Relaxed structures: amorphous Ta63Si24La13 oxide

A learned potential made each cell by melting and quenching, and DFT then relaxed it at 0 K.

A cell of the glass, with its volume free (La4O70Si7Ta20), relaxed in r2SCAN+rVV10:
101
Lattice="11.1132 0 0 0 11.1132 0 0 0 11.1132" pbc="T T T"
O 5.501 2.418 0.026
O 4.17 4.85 0
Si 2.413 1.39 0.12
Si 7.124 6.936 0.222
La 7.977 10.087 0.395
Si 0.736 6.985 0.566
O 1.383 8.467 0.59
O 4.171 9.323 0.617
O 1.998 11.081 0.756
Ta 4.479 3.494 1.245
O 7.188 5.616 1.269
O 7.057 8.193 1.257
O 3.166 2.126 1.376
O 10.648 4.258 1.541
Ta 9.521 2.763 1.607
O 1.622 6.008 1.593
O 10.507 7.056 1.57
Ta 2.566 9.475 1.637
O 8.131 1.257 1.816
O 9.718 9.955 2.035
O 10.841 1.448 2.088
O 3.305 7.788 2.398
O 5.828 3.594 2.598
O 3.202 4.304 2.641
O 6.866 10.363 2.708
Ta 10.967 5.69 2.795
O 5.113 6.026 3.05
O 1.118 9.82 3.048
O 8.511 3.49 3.057
Ta 6.789 5.185 3.067
Ta 10.728 10.961 3.078
Si 7.515 0.612 3.178
Ta 2.998 6.119 3.26
O 3.566 10.193 3.332
La 5.522 8.574 3.361
O 9.299 5.754 3.733
O 11.065 3.812 4.027
O 1.193 6.234 4.027
O 7.2 6.981 3.98
O 8.955 0.317 4.141
O 6.572 1.45 4.175
O 1.031 0.719 4.533
La 2.141 3 4.653
Ta 2.398 10.555 4.819
Ta 9.399 3.883 4.912
O 3.697 7.402 4.879
O 3.78 1.237 5.005
O 7.478 4.661 5.047
O 3.217 5.02 5.086
O 9.941 7.808 5.214
O 1.494 8.992 5.381
Ta 8.397 6.75 5.458
O 5.484 10.287 5.619
Si 9.009 0.599 5.833
Ta 5.5 1.181 5.774
O 9.38 2.195 5.814
Si 3.867 6.219 5.98
O 5.448 5.883 6.078
O 7.475 8.451 6.069
O 9.732 5.201 6.157
O 5.756 2.998 6.346
O 7.508 0.433 6.419
O 10.003 10.582 6.353
Ta 0.194 8.18 6.532
O 2.848 10.677 6.681
O 1.506 2.942 6.834
Ta 6.483 4.654 7.069
O 0.703 6.61 7.146
Ta 6.622 9.69 7.108
O 7.74 6.16 7.215
O 3.408 6.272 7.518
O 5.343 0.757 7.79
O 9.824 8.244 7.87
O 0.768 9.573 7.975
O 7.932 3.66 8.053
Si 2.118 10.519 8.116
O 5.423 8.761 8.187
O 9.772 0.993 8.413
O 1.472 0.824 8.515
O 7.961 9.977 8.501
Ta 9.882 10.109 8.503
Ta 1.182 2.739 8.647
O 5.363 4.775 8.59
O 10.569 3.498 8.799
La 9.871 6.004 8.808
Ta 8.831 2.435 9.121
O 2.438 4.144 9.073
O 3.128 9.807 9.153
Ta 3.704 5.488 9.287
Ta 5.432 1.038 9.699
O 7.371 1.365 9.653
O 3.242 7.219 9.927
Ta 4.489 8.665 9.946
O 3.556 1.2 10.068
O 0.435 6.378 10.26
O 8.364 6.864 10.34
O 10.008 10.071 10.303
O 5.766 10.438 10.276
O 5.742 7.212 10.452
O 1.224 2.281 10.635
O 9.007 2.982 10.944

A cell of the glass, with its volume free (La4O72Si8Ta20), relaxed in r2SCAN+rVV10:
104
Lattice="11.51 0 0 0 11.51 0 0 0 11.51" pbc="T T T"
O 2.915 5.997 0.127
O 10.264 0.743 0.256
O 11.1 9.505 0.325
Ta 4.257 10.752 0.408
O 6.074 3.318 0.624
O 5.912 9.856 0.556
O 4.747 1.034 0.856
Si 4.571 2.65 0.864
O 1.291 0.169 1.272
O 8.371 10.384 1.54
Si 3.289 6.479 1.598
Ta 11.127 3.881 1.678
O 9.239 4.599 1.747
O 4.865 6.628 1.863
O 2.351 7.751 1.886
Si 6.892 9.753 1.892
Ta 9.426 0.441 1.956
O 0.002 5.75 2.003
O 3.539 10.305 1.995
La 9.262 7.082 2.107
O 7.055 8.15 2.236
O 4.02 3.122 2.319
O 1.307 3.318 2.4
O 7.878 1.546 2.51
O 10.124 2.441 2.454
O 2.729 5.424 2.751
O 11.178 8.32 2.873
Ta 8.263 3.418 3.019
Si 2.715 3.799 3.038
O 7.44 5.531 3.138
Ta 0.977 7.103 3.13
O 6.286 10.586 3.09
O 10.584 11.3 3.136
Ta 6.037 6.751 3.357
La 1.504 10.573 3.37
O 2.874 0.868 4.104
La 5.556 0.852 4.146
O 6.701 3.133 4.126
O 8.776 7.878 4.403
O 5.056 5.566 4.472
O 1.941 8.201 4.473
O 2.816 3.472 4.612
O 9.132 3.502 4.66
O 0.563 6.062 4.682
O 5.678 8.112 4.686
Si 2.813 1.96 5.297
O 0.879 10.728 5.618
O 5.567 10.639 5.859
Ta 7.665 3.157 5.969
O 11.204 8.298 6.038
O 4.195 1.744 6.102
O 3.007 6.125 6.132
Ta 1.459 7.104 6.067
Ta 9.227 8.067 6.118
O 7.04 1.469 6.232
O 1.502 1.92 6.283
Ta 4.788 5.434 6.389
Ta 5.718 8.873 6.439
O 6.451 4.431 6.512
O 9.453 6.241 6.672
O 9.692 9.941 6.845
O 7.514 8.554 6.875
O 5.356 6.974 7.147
Ta 0.293 9.932 7.093
O 1.844 8.65 7.313
O 0.544 6.046 7.414
O 8.756 3.416 7.544
O 4.053 4.214 7.672
O 11.044 0.142 7.797
O 4.359 9.367 7.776
La 5.119 0.512 7.882
Si 10.553 6.231 7.899
Ta 1.093 1.363 8.039
O 2.12 11.168 8.011
O 7.142 10.89 8.275
Ta 8.946 10.916 8.404
O 10.322 7.729 8.501
O 11.307 2.678 8.671
O 2.676 2.181 8.815
Si 8.823 4.266 8.913
O 10.146 5.158 9.018
Ta 2.842 9.551 9.018
O 7.452 5.082 9.18
O 9.136 1.039 9.319
O 5.715 2.512 9.307
Ta 3.44 3.827 9.409
O 0.698 9.622 9.368
O 2.099 5.121 9.481
O 2.946 7.73 9.644
O 9.393 9.771 9.753
O 4.233 10.797 9.844
O 0.595 0.89 10.086
O 4.964 4.945 10.105
Ta 10.437 2.057 10.243
O 8.764 3.304 10.266
Ta 6.431 3.864 10.277
Si 2.095 6.531 10.33
Ta 10.617 8.285 10.376
O 0.591 7.032 10.603
O 2.47 10.006 11.086
O 3.533 3.07 11.227
O 9.396 7.343 11.329
Ta 0.75 10.875 11.268
O 11.25 3.434 11.416

A cell of the glass, with its volume free (La4O72Si8Ta20), relaxed in r2SCAN+rVV10:
104
Lattice="11.3651 0 0 0 11.3651 0 0 0 11.3651" pbc="T T T"
O 7.613 5.313 0.205
O 10.052 10.946 0.163
Ta 2.895 1.62 0.64
Si 6.197 6.02 0.632
O 3.566 11.179 0.669
O 9.945 4.767 0.766
O 6.126 11.232 1.184
O 6.531 7.371 1.4
O 3.327 8.457 1.398
Ta 4.661 9.841 1.438
Ta 1.558 7.695 1.573
O 4.767 2.137 1.67
O 7.668 2.923 1.746
Ta 3.697 4.348 1.719
O 5.555 4.972 1.684
O 2.707 5.904 1.729
O 0.698 9.431 1.652
O 8.832 8.983 1.99
Ta 9.728 10.576 2.012
O 1.762 0.659 2.113
Ta 6.536 1.37 2.14
O 2.472 2.942 2.195
Ta 8.661 4.454 2.273
O 8.42 0.405 2.462
O 0.228 6.669 2.638
O 8.582 6.349 2.657
O 5.919 9.205 2.886
Ta 7.488 7.926 3.004
O 10.35 3.974 3.15
Ta 1.573 10.496 3.132
O 3.626 10.513 3.164
O 10.871 10.623 3.548
O 4.355 4.091 3.712
O 1.793 8.523 3.725
O 5.939 0.994 3.851
Ta 11.258 5.406 3.913
La 3.557 1.675 4.057
O 7.893 4.346 4.061
O 6.491 6.675 4.313
O 3.709 6.907 4.438
O 7.985 8.966 4.549
O 1.534 4.921 4.641
Ta 4.965 5.531 4.696
O 1.723 0.018 4.847
Si 2.603 7.955 5.004
La 5.653 10.124 4.996
O 9.978 6.071 5.098
Ta 8.249 5.361 5.696
O 3.403 9.162 5.697
La 9.593 10.09 5.913
O 4.125 0.279 6.015
O 2.683 2.596 6.013
O 1.52 7.245 6.04
O 6.263 4.825 6.061
O 10.069 0.986 6.221
O 3.886 5.014 6.248
Ta 1.846 4.131 6.433
O 7.317 11.113 6.428
O 0.053 3.545 6.479
O 0.746 9.669 6.601
Ta 2.543 10.865 6.584
O 8.923 3.994 6.666
O 8.046 6.673 7.044
Si 0.654 8.137 7.143
Ta 9.992 2.433 7.281
O 10.467 7.763 7.292
Ta 5.251 4.777 7.742
O 8.375 9.302 7.812
O 1.76 0.719 7.886
O 3.113 9.868 8.105
O 8.241 1.999 8.183
O 2.032 4.755 8.178
O 5.725 9.281 8.224
Ta 6.952 10.729 8.211
O 4.539 3.175 8.421
O 4.723 6.415 8.413
O 5.566 0.657 8.497
O 6.905 4.372 8.58
Ta 8.909 7.576 8.605
O 1.351 7.955 8.595
O 11.046 2.173 8.81
O 10.489 10.992 8.978
Si 7.606 3.039 9.257
Si 2.311 9.115 9.276
Ta 0.713 0.622 9.424
Si 5.033 1.902 9.37
O 7.204 7.469 9.522
O 9.522 6.038 9.666
Ta 5.395 7.999 9.676
O 7.989 10.909 9.83
O 3.388 8.148 9.983
O 9.614 8.738 10.027
O 1.493 10.275 10.037
O 6.392 2.413 10.148
O 8.852 3.549 10.123
La 2.576 5.817 10.097
Si 9.497 10.344 10.104
O 3.824 1.513 10.297
Si 9.065 5.003 10.806
O 5.114 6.313 10.843
O 1.276 1.554 10.985
O 5.465 9.159 11.123
O 3.337 3.81 11.329
O 1.099 7.166 11.279

A cell of the glass, with its volume free (La4O70Si7Ta20), relaxed in r2SCAN+rVV10:
101
Lattice="11.1578 0 0 0 11.1578 0 0 0 11.1578" pbc="T T T"
Ta 8.705 0.645 0.104
O 4.959 1.048 0.088
O 0.301 3.293 0.097
La 3.351 5.375 0.286
O 3.797 10.018 0.44
O 1.105 6.387 0.592
O 8.993 9.976 0.608
O 6.407 9.252 0.659
O 10.334 1.22 0.933
O 6.002 3.557 0.874
O 1.197 9.109 0.902
O 9.86 7.403 1.192
Ta 8.107 8.378 1.155
O 3.367 3.327 1.296
Ta 4.784 2.202 1.54
O 10.333 4.924 1.503
O 7.563 0.893 1.731
Si 11.023 6.39 1.667
O 6.772 6.829 1.674
Ta 10.365 2.917 1.783
Ta 2.489 10.161 1.852
O 3.281 0.915 2.429
O 3.946 6.145 2.441
O 8.595 3.447 2.612
O 0.984 0.144 2.796
O 0.692 2.927 2.927
O 8.191 8.79 3.021
Ta 5.652 6.495 3.073
O 0.429 6.729 3.139
O 3.068 9.104 3.1
O 5.743 2.078 3.225
O 9.688 1.446 3.273
Ta 7.62 1.171 3.569
O 9.071 6.258 3.586
O 6.333 4.849 3.714
Ta 2.104 1.731 3.774
O 2.983 3.388 3.977
Ta 10.71 0.032 4.127
Ta 8.352 4.624 4.094
O 6.475 10.876 4.11
O 5.989 7.945 4.209
O 11.02 9.309 4.222
Ta 10.252 7.574 4.538
La 1.811 5.369 4.591
O 8.792 10.899 4.633
Ta 7.349 9.272 4.728
O 7.569 2.577 5.015
O 0.692 1.138 5.102
O 9.894 4.142 5.061
O 3.357 1.206 5.196
La 5.028 3.278 5.191
O 8.855 8.358 5.536
O 4.019 5.581 5.576
O 7.703 5.678 5.659
O 0.115 6.71 5.737
O 1.135 3.932 6.237
O 4.18 9.975 6.226
O 5.767 1.205 6.475
O 6.539 9.051 6.507
Ta 3.903 0.562 6.893
Ta 10.547 3.784 6.864
O 9.396 2.304 6.96
Ta 7.461 1.924 7.056
O 6.586 3.81 7.088
Si 4.116 6.153 7.089
O 8.107 0.119 7.282
O 3.535 7.661 7.272
O 2.158 0.26 7.508
Ta 7.435 5.539 7.453
O 5.655 6.487 7.546
Ta 5.02 8.887 7.536
O 3.848 2.465 7.631
O 9.397 5.089 7.651
O 10.801 10.812 7.679
O 8.044 7.244 8.009
O 3.39 5.084 8.06
Si 9.293 10.857 8.297
O 4.616 10.525 8.648
Si 1.001 11.059 8.565
Si 3.664 3.616 8.72
O 11.13 3.565 8.771
O 6.983 2.135 8.873
O 8.883 9.447 8.936
Si 7.807 8.295 9.173
O 6.216 8.796 9.224
O 1.381 9.716 9.361
O 9.45 0.753 9.508
O 7.526 4.937 9.535
O 0.024 7.193 9.483
O 0.966 1.171 9.593
O 2.394 3.405 9.728
O 4.904 3.859 9.726
Si 0.884 2.76 9.854
La 9.917 5.474 10.09
O 3.015 7.358 10.182
O 7.052 0.104 10.349
Ta 6.82 3.39 10.289
Ta 1.358 8.105 10.411
O 8.137 7.493 10.529
Ta 5.437 10.349 10.595
O 8.444 2.764 11.076

A cell of the glass, with its volume free (La4O72Si8Ta20), relaxed in r2SCAN+rVV10:
104
Lattice="11.3961 0 0 0 11.3961 0 0 0 11.3961" pbc="T T T"
O 10.847 2.123 0.052
O 3.795 1.903 0.187
O 8.374 4.193 0.292
O 5.64 5.978 0.266
Ta 6.192 7.748 0.261
Ta 7.248 2.606 0.38
Ta 2.478 3.314 0.449
O 4.068 10.691 0.55
O 10.193 8.728 0.57
O 0.932 7.299 0.812
O 0.863 4.526 0.906
Si 0.058 5.925 0.944
O 8.077 6.823 0.924
O 6.182 0.919 1.025
O 4.22 8.027 0.974
Si 4.562 0.763 1.069
Ta 4.055 5.746 1.449
Ta 8.659 8.744 1.579
O 1.094 9.69 1.552
O 8.333 10.577 1.616
O 1.506 2.213 1.677
O 6.191 3.459 1.737
O 6.577 8.512 1.923
O 8.424 1.994 1.989
O 3.661 3.935 2.044
La 10.66 3.032 2.136
O 10.627 5.836 2.359
O 2.702 6.563 2.489
O 4.032 0.88 2.606
Ta 1.722 8.186 2.653
La 1.735 0.191 2.822
Ta 7.547 0.469 2.854
O 5.212 5.704 3.072
O 9.216 8.351 3.3
O 2.939 9.461 3.266
O 10.926 1.007 3.468
Ta 5.418 3.737 3.484
O 5.97 10.861 3.481
O 6.415 1.881 3.847
O 0.343 8.001 3.808
La 5.006 8.439 3.908
Ta 10.172 6.709 4.155
O 8.565 11.283 4.226
O 8.513 5.88 4.334
O 4.233 2.737 4.517
Ta 4.886 0.793 4.566
O 2.939 0.594 4.904
O 6.489 4.353 4.919
Si 10.964 1.344 5.049
O 0.178 2.881 4.957
O 0.006 5.44 4.957
O 2.997 7.474 4.988
O 7.038 7.951 5.106
O 4.782 10.233 5.487
Ta 6.925 6.101 5.604
O 0.641 0.336 5.742
O 10.003 7.561 5.844
La 8.705 9.596 5.79
Si 11.23 4.176 5.916
O 9.678 1.356 6.026
O 5.114 6.464 6.09
Si 2.13 0.62 6.324
O 9.656 3.955 6.288
O 5.202 0.985 6.533
Ta 3.267 7.075 6.728
O 10.684 9.679 7.04
O 2.196 2.034 7.08
O 1.41 7.56 7.18
O 0.709 4.142 7.264
O 7.673 5.869 7.285
O 2.776 10.91 7.3
Ta 4.645 10.382 7.358
Ta 9.139 2.556 7.494
O 7.37 1.973 7.633
O 3.02 5.359 7.608
Ta 11.011 7.958 7.6
O 4.114 8.568 7.618
O 6.619 9.994 7.668
Ta 2.386 3.631 8.103
O 10.218 6.206 8.11
O 4.306 3.147 8.169
O 8.772 8.377 8.162
Ta 5.612 1.883 8.44
Si 8.781 5.605 8.454
O 10.448 1.774 8.622
O 8.871 4.003 8.729
O 4.948 0.218 8.964
Ta 7.787 9.54 9.113
O 8.947 10.907 9.229
O 11.383 8.302 9.488
O 8.088 6.155 9.847
O 1.994 3.233 9.894
O 6.226 2.6 10.127
Ta 10.149 0.919 10.282
O 5.205 8.875 10.318
O 2.435 9.108 10.615
O 11.364 10.869 10.688
O 8.421 1.357 10.859
O 7.671 8.835 10.904
Ta 0.514 9.1 11.072
O 10.322 5.879 11.181
Si 3.893 9.247 11.246
O 3.176 5.088 11.312
Si 8.716 5.725 11.285

A cell of the glass, with its volume free (La5O69Si7Ta19), relaxed in r2SCAN+rVV10:
100
Lattice="11.0141 0 0 0 11.0141 0 0 0 11.0141" pbc="T T T"
O 0.882 0.593 0.017
O 4.338 10.465 0.164
La 6.545 8.561 0.372
La 9.631 0.711 0.631
O 7.281 4.923 0.581
O 6.01 2.388 0.767
Ta 9.788 7.777 0.799
O 1.984 9.221 0.898
O 3.402 2.019 1.026
La 2.291 6.316 1.14
O 4.231 7.985 1.195
Si 3.563 9.429 1.189
O 4.321 4.515 1.305
Ta 5.039 0.877 1.382
O 8.694 9.155 1.716
O 6.453 10.705 1.832
O 10.782 2.35 2.102
Si 7.818 5.313 2.058
O 9.093 6.315 2.1
O 0.114 7.537 2.279
O 3.678 10.4 2.494
O 8.353 1.119 2.596
O 8.315 3.879 2.599
O 1.967 4.181 2.569
Ta 3.593 3.207 2.661
O 6.649 6.097 2.869
O 4.642 1.514 3.169
Ta 7.817 10.207 3.273
Si 8.447 2.533 3.425
O 2.408 6.789 3.411
O 6.592 8.764 3.459
Ta 0.514 3.156 3.584
O 10.831 4.978 3.595
O 2.247 2.041 3.701
Ta 10.374 6.758 3.889
O 4.624 4.08 3.992
O 9.578 9.801 3.954
Ta 3.034 0.185 4.183
O 9.746 2.391 4.427
Ta 6.668 7.138 4.538
O 8.603 7.109 4.495
O 1.147 10.925 4.486
O 7.336 2.547 4.613
O 0.532 8.053 4.786
O 3.137 9.25 4.765
O 4.692 6.963 4.939
Ta 2.746 7.441 5.049
O 7.452 10.994 4.956
Ta 10.834 9.919 5.416
O 0.771 3.469 5.547
O 4.029 0.54 5.633
O 2.888 5.22 5.601
O 6.663 5.472 5.552
Ta 4.858 4.896 5.737
Ta 8.301 1.536 5.941
O 10.455 5.941 6.052
O 6.777 8.507 6.113
O 9.798 0.315 6.199
O 9.544 8.628 6.518
Ta 1.342 4.783 6.722
O 4.972 3.341 6.757
O 1.738 6.909 6.776
O 1.093 9.652 6.874
O 6.814 1.562 7.11
Si 8.032 8.778 7.117
O 9.131 2.87 7.151
La 5.096 10.199 7.185
O 4.737 5.917 7.463
O 3.603 8.451 7.464
Ta 9.809 6.68 7.671
O 2.11 3.66 7.909
O 7.728 10.208 7.859
O 8.102 7.505 8.095
Ta 1.711 8.41 8.132
O 3.861 1.183 8.256
Ta 5.339 2.284 8.298
O 8.779 5.21 8.427
O 0.244 5.337 8.45
O 10.969 7.831 8.639
Ta 8.697 3.414 8.86
Ta 4.462 7.09 8.856
O 5.588 8.554 9.147
Si 7.642 0.141 9.229
O 6.106 0.661 9.271
O 6.834 3.446 9.314
O 8.716 1.389 9.401
O 1.866 9.869 9.399
O 2.682 7.202 9.563
O 4.422 3.335 9.671
La 2.285 2.237 9.834
O 10.182 3.647 10.113
Si 0.242 4.935 10.067
O 5.189 5.978 10.252
O 7.961 10.277 10.508
O 1.648 4.4 10.631
O 8.351 7.309 10.799
Si 1.106 10.028 10.8
O 10.945 6.271 10.949
O 10.655 9.355 10.95
Ta 5.625 4.219 10.962
